Relaxed structures from a DFT study of cyclo[CH2CH2CH2CHCHCH] adsorbed on Si-terminated tetragonal WSi2(112)

They can include metastable forms and reference structures, such as a clean host or a free molecule. Learned potentials proposed many of the starting structures, and made any amorphous part.

A slab (C6H9Si60W24), relaxed in rev-vdW-DF2 with the first 48 atoms held:
99
Lattice="12.8777 0 0 -3.2607 9.6582 0 0 0 25" pbc="T T F"
Si 3.079 3.092 6
Si 9.518 3.092 6
Si -0.154 6.311 6
Si 6.285 6.311 6
Si 3.051 9.531 6
Si 9.49 9.531 6
Si 5.51 2.3 6.67
Si 11.949 2.3 6.67
Si 2.276 5.519 6.67
Si 8.715 5.519 6.67
Si -0.957 8.739 6.67
Si 5.482 8.739 6.67
W 1.479 1.485 7.322
W 7.918 1.485 7.322
W 4.685 4.705 7.322
W 11.124 4.705 7.322
W 1.451 7.924 7.322
W 7.89 7.924 7.322
Si 3.887 0.671 7.973
Si 10.326 0.671 7.973
Si 0.654 3.89 7.973
Si 7.093 3.89 7.973
Si 3.86 7.109 7.973
Si 10.299 7.109 7.973
Si 3.085 3.098 8.643
Si 9.524 3.098 8.643
Si -0.148 6.317 8.643
Si 6.29 6.317 8.643
Si 3.057 9.537 8.643
Si 9.496 9.537 8.643
W 5.493 2.283 9.294
W 11.932 2.283 9.294
W 2.26 5.503 9.294
W 8.699 5.503 9.294
W -0.973 8.722 9.294
W 5.465 8.722 9.294
Si 1.462 1.468 9.946
Si 7.901 1.468 9.946
Si 4.668 4.688 9.946
Si 11.107 4.688 9.946
Si 1.435 7.907 9.946
Si 7.874 7.907 9.946
Si 3.893 0.676 10.616
Si 10.332 0.676 10.616
Si 0.66 3.896 10.616
Si 7.099 3.896 10.616
Si 3.866 7.115 10.616
Si 10.304 7.115 10.616
W 3.078 3.092 11.275
W 9.524 3.087 11.262
W -0.154 6.31 11.271
W 6.279 6.315 11.265
W 3.051 9.529 11.264
W 9.487 9.529 11.27
Si 5.508 2.299 11.879
Si 11.941 2.3 11.88
Si 2.273 5.518 11.88
Si 8.716 5.518 11.877
Si -0.965 8.738 11.877
Si 5.476 8.738 11.876
Si 1.461 1.456 12.765
Si 7.896 1.468 12.791
Si 4.677 4.671 12.777
Si 11.107 4.676 12.768
Si 1.437 7.894 12.765
Si 7.87 7.893 12.761
W 3.91 0.699 13.165
W 10.351 0.7 13.177
W 0.686 3.921 13.18
W 7.12 3.914 13.161
W 3.889 7.144 13.187
W 10.326 7.14 13.183
Si 3.099 3.042 13.889
Si 9.518 3.058 13.879
Si -0.15 6.273 13.886
Si 6.288 6.267 13.882
Si 3.048 9.516 13.859
Si 9.492 9.493 13.884
Si 12.123 2.228 14.386
Si 2.462 5.44 14.384
Si 8.83 5.469 14.37
Si -0.768 8.674 14.371
Si 5.633 8.689 14.383
Si 5.685 2.219 14.51
H 1.917 9.141 16.233
C 5.714 2.247 16.455
H 7.897 2.626 16.591
H 3.691 1.444 16.657
H 5.516 3.317 16.662
C 7.113 1.912 16.865
C 4.669 1.369 17.162
C 1.844 9.563 17.252
C 7.448 0.79 17.524
H 8.497 0.626 17.79
H 3.605 8.399 17.763
H 1.071 8.97 17.766
C 3.195 9.407 17.953
H 4.528 1.765 18.185
H 3.066 9.466 19.051

A slab (C6H9Si60W24), relaxed in rev-vdW-DF2 with the first 48 atoms held:
99
Lattice="12.8777 0 0 -3.2607 9.6582 0 0 0 25" pbc="T T F"
Si 3.079 3.092 6
Si 9.518 3.092 6
Si -0.154 6.311 6
Si 6.285 6.311 6
Si 3.051 9.531 6
Si 9.49 9.531 6
Si 5.51 2.3 6.67
Si 11.949 2.3 6.67
Si 2.276 5.519 6.67
Si 8.715 5.519 6.67
Si -0.957 8.739 6.67
Si 5.482 8.739 6.67
W 1.479 1.485 7.322
W 7.918 1.485 7.322
W 4.685 4.705 7.322
W 11.124 4.705 7.322
W 1.451 7.924 7.322
W 7.89 7.924 7.322
Si 3.887 0.671 7.973
Si 10.326 0.671 7.973
Si 0.654 3.89 7.973
Si 7.093 3.89 7.973
Si 3.86 7.109 7.973
Si 10.299 7.109 7.973
Si 3.085 3.098 8.643
Si 9.524 3.098 8.643
Si -0.148 6.317 8.643
Si 6.29 6.317 8.643
Si 3.057 9.537 8.643
Si 9.496 9.537 8.643
W 5.493 2.283 9.294
W 11.932 2.283 9.294
W 2.26 5.503 9.294
W 8.699 5.503 9.294
W -0.973 8.722 9.294
W 5.465 8.722 9.294
Si 1.462 1.468 9.946
Si 7.901 1.468 9.946
Si 4.668 4.688 9.946
Si 11.107 4.688 9.946
Si 1.435 7.907 9.946
Si 7.874 7.907 9.946
Si 3.893 0.676 10.616
Si 10.332 0.676 10.616
Si 0.66 3.896 10.616
Si 7.099 3.896 10.616
Si 3.866 7.115 10.616
Si 10.304 7.115 10.616
W 3.079 3.09 11.27
W 9.512 3.095 11.267
W -0.158 6.309 11.27
W 6.284 6.309 11.273
W 3.05 9.53 11.271
W 9.496 9.526 11.26
Si 5.505 2.299 11.88
Si 11.949 2.298 11.876
Si 2.268 5.519 11.876
Si 8.705 5.52 11.875
Si -0.964 8.738 11.879
Si 5.481 8.736 11.884
Si 7.909 1.449 12.77
Si 1.464 1.456 12.765
Si 4.675 4.676 12.761
Si 11.107 4.673 12.754
Si 1.434 7.892 12.763
Si 7.867 7.902 12.785
W 3.919 0.701 13.178
W 10.354 0.697 13.162
W 0.682 3.922 13.183
W 7.123 3.924 13.186
W 3.885 7.14 13.17
W 10.324 7.139 13.176
Si 3.088 3.046 13.884
Si 9.522 3.038 13.883
Si -0.151 6.269 13.886
Si 6.272 6.284 13.897
Si 3.067 9.473 13.883
Si 9.492 9.493 13.874
Si 5.725 2.197 14.38
Si 12.083 2.239 14.367
Si 2.491 5.431 14.367
Si 8.902 5.434 14.367
Si -0.77 8.657 14.383
Si 5.685 8.653 14.51
H 8.222 7.99 15.99
C 5.573 8.626 16.465
H 10.396 0.476 16.679
H 4.264 6.856 16.72
H 4.708 9.285 16.666
C 5.277 7.23 16.894
C 7.982 8.168 17.055
C 6.837 9.177 17.139
H 8.309 6.041 17.364
C 6.2 6.415 17.437
H 8.897 8.578 17.511
H 5.91 5.399 17.722
C 7.615 6.831 17.709
H 6.603 9.388 18.198
H 7.766 6.884 18.805

A slab (C6H9Si60W24), relaxed in rev-vdW-DF2 with the first 48 atoms held:
99
Lattice="12.8777 0 0 -3.2607 9.6582 0 0 0 25" pbc="T T F"
Si 3.079 3.092 6
Si 9.518 3.092 6
Si -0.154 6.311 6
Si 6.285 6.311 6
Si 3.051 9.531 6
Si 9.49 9.531 6
Si 5.51 2.3 6.67
Si 11.949 2.3 6.67
Si 2.276 5.519 6.67
Si 8.715 5.519 6.67
Si -0.957 8.739 6.67
Si 5.482 8.739 6.67
W 1.479 1.485 7.322
W 7.918 1.485 7.322
W 4.685 4.705 7.322
W 11.124 4.705 7.322
W 1.451 7.924 7.322
W 7.89 7.924 7.322
Si 3.887 0.671 7.973
Si 10.326 0.671 7.973
Si 0.654 3.89 7.973
Si 7.093 3.89 7.973
Si 3.86 7.109 7.973
Si 10.299 7.109 7.973
Si 3.085 3.098 8.643
Si 9.524 3.098 8.643
Si -0.148 6.317 8.643
Si 6.29 6.317 8.643
Si 3.057 9.537 8.643
Si 9.496 9.537 8.643
W 5.493 2.283 9.294
W 11.932 2.283 9.294
W 2.26 5.503 9.294
W 8.699 5.503 9.294
W -0.973 8.722 9.294
W 5.465 8.722 9.294
Si 1.462 1.468 9.946
Si 7.901 1.468 9.946
Si 4.668 4.688 9.946
Si 11.107 4.688 9.946
Si 1.435 7.907 9.946
Si 7.874 7.907 9.946
Si 3.893 0.676 10.616
Si 10.332 0.676 10.616
Si 0.66 3.896 10.616
Si 7.099 3.896 10.616
Si 3.866 7.115 10.616
Si 10.304 7.115 10.616
W 3.079 3.09 11.27
W 9.512 3.097 11.265
W -0.157 6.309 11.269
W 6.284 6.311 11.275
W 3.05 9.53 11.273
W 9.497 9.526 11.26
Si 5.506 2.298 11.879
Si 11.952 2.298 11.877
Si 2.267 5.517 11.878
Si 8.708 5.519 11.879
Si -0.965 8.739 11.881
Si 5.481 8.737 11.88
Si 1.462 1.459 12.77
Si 7.909 1.453 12.777
Si 4.67 4.674 12.765
Si 11.104 4.678 12.754
Si 1.432 7.894 12.763
Si 7.868 7.908 12.794
W 3.92 0.701 13.179
W 10.354 0.696 13.153
W 0.681 3.92 13.185
W 7.122 3.921 13.186
W 3.881 7.137 13.171
W 10.324 7.138 13.176
Si 3.083 3.055 13.883
Si 9.52 3.05 13.88
Si -0.151 6.273 13.884
Si 6.27 6.301 13.881
Si 3.068 9.484 13.881
Si 9.493 9.507 13.871
Si 5.677 2.234 14.385
Si 12.025 2.277 14.374
Si 2.463 5.456 14.376
Si 8.855 5.476 14.381
Si -0.781 8.665 14.388
Si 5.611 8.712 14.51
H 8.169 8.303 16.042
C 5.487 8.799 16.462
H 8.265 1.298 16.676
H 6.294 6.787 16.746
H 4.428 8.548 16.653
C 9.035 0.546 16.879
C 7.865 8.254 17.105
C 6.407 7.798 17.173
H 12.274 0.415 17.415
C 10.191 0.92 17.452
H 8.529 7.512 17.577
H 10.329 1.967 17.74
C 8.058 9.63 17.751
H 6.09 7.73 18.231
H 8.159 9.529 18.848

A slab (C6H9Si60W24), relaxed in rev-vdW-DF2 with the first 48 atoms held:
99
Lattice="12.8777 0 0 -3.2607 9.6582 0 0 0 25" pbc="T T F"
Si 3.079 3.092 6
Si 9.518 3.092 6
Si -0.154 6.311 6
Si 6.285 6.311 6
Si 3.051 9.531 6
Si 9.49 9.531 6
Si 5.51 2.3 6.67
Si 11.949 2.3 6.67
Si 2.276 5.519 6.67
Si 8.715 5.519 6.67
Si -0.957 8.739 6.67
Si 5.482 8.739 6.67
W 1.479 1.485 7.322
W 7.918 1.485 7.322
W 4.685 4.705 7.322
W 11.124 4.705 7.322
W 1.451 7.924 7.322
W 7.89 7.924 7.322
Si 3.887 0.671 7.973
Si 10.326 0.671 7.973
Si 0.654 3.89 7.973
Si 7.093 3.89 7.973
Si 3.86 7.109 7.973
Si 10.299 7.109 7.973
Si 3.085 3.098 8.643
Si 9.524 3.098 8.643
Si -0.148 6.317 8.643
Si 6.29 6.317 8.643
Si 3.057 9.537 8.643
Si 9.496 9.537 8.643
W 5.493 2.283 9.294
W 11.932 2.283 9.294
W 2.26 5.503 9.294
W 8.699 5.503 9.294
W -0.973 8.722 9.294
W 5.465 8.722 9.294
Si 1.462 1.468 9.946
Si 7.901 1.468 9.946
Si 4.668 4.688 9.946
Si 11.107 4.688 9.946
Si 1.435 7.907 9.946
Si 7.874 7.907 9.946
Si 3.893 0.676 10.616
Si 10.332 0.676 10.616
Si 0.66 3.896 10.616
Si 7.099 3.896 10.616
Si 3.866 7.115 10.616
Si 10.304 7.115 10.616
W 3.079 3.09 11.27
W 9.512 3.097 11.264
W -0.157 6.31 11.269
W 6.284 6.311 11.276
W 3.05 9.53 11.272
W 9.497 9.526 11.259
Si 5.506 2.298 11.879
Si 11.951 2.298 11.877
Si 2.267 5.517 11.878
Si 8.708 5.519 11.88
Si -0.965 8.739 11.881
Si 5.481 8.738 11.88
Si 1.462 1.46 12.77
Si 7.908 1.454 12.779
Si 4.669 4.675 12.765
Si 11.102 4.678 12.756
Si 1.431 7.894 12.763
Si 7.868 7.909 12.796
W 3.92 0.701 13.179
W 10.353 0.697 13.154
W 0.681 3.92 13.184
W 7.121 3.921 13.186
W 3.88 7.136 13.17
W 10.324 7.138 13.176
Si 3.082 3.058 13.882
Si 9.518 3.053 13.882
Si -0.152 6.275 13.884
Si 6.268 6.304 13.884
Si 3.066 9.487 13.878
Si 9.495 9.51 13.867
Si 5.664 2.245 14.384
Si 12.02 2.283 14.374
Si 2.454 5.463 14.376
Si 8.844 5.486 14.385
Si -0.787 8.669 14.389
Si 5.596 8.724 14.511
H 8.165 8.539 16.084
C 5.441 8.81 16.46
H 8.026 1.26 16.648
H 4.406 8.467 16.639
H 6.42 6.879 16.775
C 8.858 0.58 16.865
C 7.85 8.48 17.142
C 6.436 7.9 17.194
H 12.089 0.74 17.438
C 9.97 1.06 17.446
H 8.566 7.805 17.638
H 10.011 2.119 17.724
C 11.172 0.219 17.769
H 6.109 7.814 18.247
H 11.269 0.143 18.869

A slab (C6H9Si60W24), relaxed in rev-vdW-DF2 with the first 48 atoms held:
99
Lattice="12.8777 0 0 -3.2607 9.6582 0 0 0 25" pbc="T T F"
Si 3.079 3.092 6
Si 9.518 3.092 6
Si -0.154 6.311 6
Si 6.285 6.311 6
Si 3.051 9.531 6
Si 9.49 9.531 6
Si 5.51 2.3 6.67
Si 11.949 2.3 6.67
Si 2.276 5.519 6.67
Si 8.715 5.519 6.67
Si -0.957 8.739 6.67
Si 5.482 8.739 6.67
W 1.479 1.485 7.322
W 7.918 1.485 7.322
W 4.685 4.705 7.322
W 11.124 4.705 7.322
W 1.451 7.924 7.322
W 7.89 7.924 7.322
Si 3.887 0.671 7.973
Si 10.326 0.671 7.973
Si 0.654 3.89 7.973
Si 7.093 3.89 7.973
Si 3.86 7.109 7.973
Si 10.299 7.109 7.973
Si 3.085 3.098 8.643
Si 9.524 3.098 8.643
Si -0.148 6.317 8.643
Si 6.29 6.317 8.643
Si 3.057 9.537 8.643
Si 9.496 9.537 8.643
W 5.493 2.283 9.294
W 11.932 2.283 9.294
W 2.26 5.503 9.294
W 8.699 5.503 9.294
W -0.973 8.722 9.294
W 5.465 8.722 9.294
Si 1.462 1.468 9.946
Si 7.901 1.468 9.946
Si 4.668 4.688 9.946
Si 11.107 4.688 9.946
Si 1.435 7.907 9.946
Si 7.874 7.907 9.946
Si 3.893 0.676 10.616
Si 10.332 0.676 10.616
Si 0.66 3.896 10.616
Si 7.099 3.896 10.616
Si 3.866 7.115 10.616
Si 10.304 7.115 10.616
W 3.078 3.092 11.273
W 9.525 3.087 11.264
W -0.156 6.309 11.269
W 6.279 6.32 11.262
W 3.049 9.528 11.271
W 9.489 9.53 11.27
Si 5.51 2.298 11.875
Si 11.944 2.295 11.881
Si 2.279 5.512 11.88
Si 8.717 5.52 11.876
Si -0.959 8.731 11.878
Si 5.477 8.736 11.877
Si 1.45 1.468 12.765
Si 7.882 1.472 12.795
Si 4.667 4.681 12.791
Si 11.099 4.686 12.764
Si 1.423 7.905 12.771
Si 7.861 7.905 12.762
W 7.122 3.92 13.148
W 3.915 0.693 13.172
W 10.353 0.699 13.18
W 0.689 3.916 13.179
W 3.891 7.136 13.183
W 10.329 7.138 13.185
Si 3.067 3.077 13.879
Si 9.481 3.091 13.881
Si -0.184 6.316 13.881
Si 6.262 6.298 13.881
Si 3.017 9.547 13.882
Si 9.46 9.532 13.884
Si 11.928 2.42 14.391
Si 8.681 5.613 14.372
Si 2.227 5.664 14.386
Si 5.464 8.843 14.382
Si -0.993 8.896 14.377
Si 5.468 2.454 14.494
H 7.663 1.978 16.158
C 5.566 2.516 16.43
H 4.612 4.521 16.488
H 4.666 1.972 16.778
C 5.489 3.958 16.828
C 6.859 1.823 16.905
H 6.696 0.734 16.962
H 8.527 4.046 17.496
C 6.442 4.59 17.532
H 6.333 5.66 17.735
C 7.627 3.878 18.122
C 7.353 2.377 18.243
H 8.262 1.841 18.558
H 6.587 2.21 19.02
H 7.867 4.31 19.107
